Crystal record: Fe9Al2In10 (C2)

Fe9Al2In10 was modelled from Fe3Al4 (C2/m; itself a constructed crystal) by replacing 83.3% of the Al by In in an ordered pattern.

How was it computed?
PBEsol: plane-wave DFT, gave the structure
HSE06: hybrid DFT, at the PBEsol geometry
PET-OMat-S: machine-learned potential, relaxed for itself

Computing times, on virtual CPUs of a shared AMD EPYC server
Method | k-points | One run
PBEsol | 5×5×4 | 3.9 min on 2 CPUs
r2SCAN | 5×5×4 | 2.8 min on 4 CPUs
HSE06 | 5×5×4 | 3.3 min on 16 CPUs
HSE03 | 5×5×4 | 4.9 min on 16 CPUs
PET-OMat-S | n/a | under 1 s on 1 CPU
One run is the wall time to compute the 21-atom cell from scratch, at fixed geometry with those k-points, plus any analysis of its bands, orbitals and charges, which differs between methods.

HSE06 tends to make a metal's bands too wide and its moments too large, so a GGA is often nearer to measurement. Bulk Fe9Al2In10 was computed with parallel spins. At its relaxed geometry under PBEsol, the lower of two antiparallel starts ends about 70 meV per magnetic atom higher, and no other order was tried.

Where are the atoms?
data_Fe9Al2In10
_symmetry_space_group_name_H-M 'C2'
_symmetry_Int_Tables_number 5
_cell_length_a 10.394
_cell_length_b 8.176
_cell_length_c 8.304
_cell_angle_alpha 90
_cell_angle_beta 103.41
_cell_angle_gamma 90
loop_
_atom_site_label
_atom_site_fract_x
_atom_site_fract_y
_atom_site_fract_z
In1 0.0444 0.9953 0.3461
In2 0.2939 0.997 0.1077
In3 0.0995 0.2944 0.1605
In4 0.1023 0.704 0.1544
In5 0.1536 0.3072 0.5661
Al1 0.3574 0.2031 0.4309
Fe1 0 0.9983 0
Fe2 0.2718 0.4959 0.3529
Fe3 0.0151 0.5157 0.3561
Fe4 0.3536 0.6684 0.1364
Fe5 0.3527 0.3199 0.1426

What does the calculation predict?
Method | Formation energy (eV/atom) | Spin moment per atom (μB) | Volume per atom (Å³) | Bulk modulus (GPa)
PBEsol | 0.056 | 0.89 | 16.34 | n/a
HSE06 | n/a | 1.07 | n/a | n/a
PET-OMat-S | 0.071 | n/a | 17.28 | 87

It has no band gap in PBEsol, and the states at the Fermi level are mainly Fe d. It has none in HSE06 or HSE03 either.

What is known of its stability?
At 0 K, PET-OMat-S finds no imaginary vibration at the zone centre. In PBEsol it is unstable against its elements.